Relaxed structures from a DFT study of one Mg atom on free-standing monolayer 1H-MoSe2 with two neighbouring empty Se columns

They can include metastable forms and reference structures, such as a clean host or a free molecule. Learned potentials proposed many of the starting structures, and made any amorphous part.

A slab (MgMo27Se50), relaxed in r2SCAN+rVV10:
78
Lattice="14.8664 8.5831 0 -14.8664 8.5831 0 0 0 17" pbc="T T F"
Se -9.072 10.023 6.545
Se 0.817 0.516 6.649
Se -5.755 4.322 6.629
Se -2.417 4.349 6.581
Se 4.154 4.33 6.557
Se 7.489 4.33 6.633
Se 2.508 7.096 6.642
Se -10.943 7.221 6.588
Se -7.492 7.201 6.633
Se -4.115 7.195 6.607
Se -0.784 7.154 6.624
Se 5.861 7.195 6.624
Se -2.417 10.048 6.613
Se 0.876 10.017 6.617
Se 4.172 10.02 6.614
Se -5.74 10.05 6.605
Se 7.521 10.058 6.634
Se -4.023 12.927 6.638
Se 2.493 12.927 6.586
Se 5.781 12.906 6.616
Se -0.707 12.959 6.631
Se 0.787 4.074 6.651
Se 9.24 7.219 6.674
Se 10.935 10.067 6.684
Se -2.234 15.816 6.667
Mo 0.108 2.33 8.316
Mo 4.339 2.511 8.255
Mo -2.315 2.597 8.321
Mo 2.518 5.142 8.278
Mo -7.438 5.273 8.267
Mo -4.114 5.302 8.275
Mo -0.803 5.25 8.299
Mo 5.803 5.285 8.269
Mo -12.707 7.639 8.292
Mo -5.776 8.148 8.258
Mo -2.446 8.133 8.27
Mo 0.863 8.106 8.273
Mo 4.179 8.111 8.273
Mo 7.524 8.15 8.289
Mo -9.195 8.191 8.259
Mo 10.929 8.158 8.334
Mo -7.413 10.962 8.258
Mo -4.074 10.996 8.271
Mo -0.756 10.99 8.276
Mo 2.521 10.982 8.269
Mo 5.818 10.99 8.275
Mo 9.162 11.019 8.3
Mo -5.691 13.861 8.285
Mo -2.357 13.882 8.307
Mo 0.958 13.945 8.274
Mo 4.117 13.875 8.272
Mo -0.447 16.325 8.368
Se 0.8 4.118 9.938
Se -5.775 4.357 9.929
Se 2.51 7.101 9.906
Se -7.492 7.211 9.884
Se -4.128 7.21 9.925
Se -0.785 7.18 9.935
Se 5.846 7.184 9.93
Se 9.194 7.191 9.934
Se -5.752 10.042 9.917
Se -2.422 10.044 9.929
Se 0.882 10.015 9.926
Se 4.166 10.021 9.929
Se 7.489 10.057 9.939
Se -7.391 12.895 9.908
Se -4.047 12.891 9.934
Se -0.688 12.929 9.937
Se 5.782 12.912 9.923
Se 4.159 4.314 9.975
Se -2.448 4.403 10.004
Se -10.898 7.223 9.953
Se -9.075 10.024 9.966
Se 10.862 10.082 10.005
Se 2.497 12.922 9.951
Se 0.985 0.583 10.052
Se -2.302 15.731 10.076
Mg -1.483 1.004 10.455

A slab (MgMo27Se50), relaxed in r2SCAN+rVV10:
78
Lattice="14.8664 8.5831 0 -14.8664 8.5831 0 0 0 17" pbc="T T F"
Se -2.402 4.347 6.744
Se 4.202 4.38 6.684
Se 5.873 7.233 6.746
Se -9.007 10.02 6.672
Se -5.696 10.034 6.726
Se -7.341 12.925 6.74
Se -4.013 12.905 6.744
Se -0.696 12.918 6.741
Se -2.239 15.778 6.738
Se 0.747 0.548 6.779
Se -5.752 4.334 6.771
Se -0.76 7.128 6.783
Se 2.525 7.091 6.799
Se -7.482 7.202 6.783
Se -4.095 7.182 6.757
Se 9.232 7.227 6.762
Se -10.999 7.299 6.805
Se -2.389 10.021 6.756
Se 0.899 9.999 6.776
Se 4.173 10.043 6.766
Se 7.515 10.085 6.762
Se 10.955 10.075 6.783
Se 5.747 12.949 6.788
Se 2.466 12.955 6.768
Se 0.82 4.037 6.866
Mo 4.394 2.551 8.341
Mo -2.268 2.563 8.449
Mo 2.564 5.148 8.436
Mo -7.433 5.283 8.42
Mo -4.111 5.296 8.426
Mo 5.854 5.318 8.377
Mo -5.755 8.15 8.402
Mo -2.425 8.117 8.423
Mo 0.879 8.092 8.434
Mo 4.194 8.126 8.419
Mo 10.935 8.15 8.409
Mo -9.182 8.203 8.405
Mo 7.539 8.169 8.404
Mo -7.355 10.975 8.363
Mo -4.05 10.988 8.397
Mo -0.742 10.979 8.421
Mo 2.523 10.992 8.43
Mo 5.819 11.009 8.422
Mo 9.182 11.013 8.419
Mo -2.335 13.846 8.408
Mo -5.667 13.875 8.386
Mo 0.85 13.926 8.435
Mo 4.063 13.924 8.445
Mo -0.456 16.259 8.448
Mo 0.036 2.271 8.514
Mo -0.778 5.239 8.46
Mo -12.796 7.763 8.507
Se -7.475 7.22 10.033
Se 9.222 7.208 10.035
Se -7.341 12.914 10.015
Se -4.034 12.902 10.045
Se -5.76 4.332 10.072
Se 4.245 4.339 10.1
Se -2.439 4.352 10.145
Se 2.54 7.106 10.063
Se -4.115 7.199 10.077
Se -0.775 7.165 10.094
Se 5.883 7.203 10.057
Se -10.916 7.284 10.122
Se -2.413 10.035 10.07
Se 0.892 10.007 10.082
Se 4.182 10.035 10.083
Se -9.042 10.074 10.067
Se -5.725 10.052 10.051
Se 7.518 10.067 10.067
Se 10.933 10.054 10.07
Se -0.719 12.917 10.101
Se 2.461 12.947 10.104
Se 5.767 12.936 10.068
Se -2.297 15.75 10.093
Mg 2.536 2.054 10.154
Se 0.816 4.124 10.156
Se 0.559 0.429 10.328

A slab (MgMo27Se50), relaxed in r2SCAN+rVV10:
78
Lattice="14.8664 8.5831 0 -14.8664 8.5831 0 0 0 17" pbc="T T F"
Se 0.982 0.647 6.65
Se 0.75 4.183 6.736
Se -2.438 4.339 6.723
Se -10.924 7.205 6.748
Se -4.149 7.193 6.744
Se -0.819 7.188 6.739
Se -2.459 10.049 6.735
Se 0.865 10.007 6.733
Se 4.165 10.008 6.741
Se -4.045 12.918 6.745
Se -0.722 12.923 6.723
Se 2.454 12.934 6.724
Se -2.203 15.77 6.653
Se 4.087 4.199 6.798
Se -5.765 4.306 6.764
Se 7.462 4.314 6.759
Se 2.497 7.095 6.759
Se 5.838 7.149 6.755
Se -7.509 7.191 6.776
Se 9.241 7.212 6.758
Se -9.208 10.028 6.802
Se -5.798 10.05 6.755
Se 7.526 10.03 6.754
Se 10.974 10.082 6.766
Se 5.771 12.891 6.756
Mo -0.318 16.294 8.216
Mo 0.287 2.399 8.396
Mo -2.255 2.55 8.435
Mo 2.456 5.172 8.419
Mo 5.789 5.236 8.406
Mo -7.447 5.258 8.41
Mo -4.127 5.294 8.407
Mo -0.828 5.293 8.409
Mo -12.67 7.797 8.414
Mo -9.203 8.136 8.431
Mo -5.809 8.141 8.405
Mo -2.476 8.147 8.397
Mo 0.846 8.107 8.396
Mo 4.161 8.093 8.398
Mo 7.527 8.12 8.398
Mo 10.985 8.151 8.375
Mo -7.463 10.983 8.41
Mo -4.103 11.007 8.398
Mo -0.777 10.979 8.389
Mo 2.5 10.976 8.39
Mo 5.822 10.965 8.399
Mo 9.19 10.979 8.412
Mo -5.699 13.865 8.391
Mo -2.338 13.873 8.383
Mo 0.856 13.944 8.384
Mo 4.082 13.852 8.402
Mo 4.026 2.34 8.498
Se 2.107 1.272 9.937
Se 7.475 4.325 10.046
Se 2.494 7.118 10.046
Se 5.841 7.158 10.046
Se 9.258 7.21 10.017
Se 0.865 10.013 10.046
Se 4.158 10.012 10.047
Se -4.04 12.931 10.04
Se 5.765 12.88 10.05
Se -2.114 15.814 10.04
Se 0.75 4.231 10.076
Se -5.768 4.309 10.055
Se 4.111 4.263 10.084
Se -2.455 4.373 10.098
Se -10.897 7.145 10.101
Se -7.489 7.18 10.053
Se -4.144 7.202 10.058
Se -0.818 7.202 10.06
Se -9.151 10.032 10.091
Se 7.512 10.023 10.051
Se 10.967 10.041 10.063
Se -5.784 10.053 10.053
Se -2.451 10.055 10.053
Se -0.716 12.918 10.05
Se 2.445 12.92 10.061
Mg -0.92 0.922 10.35
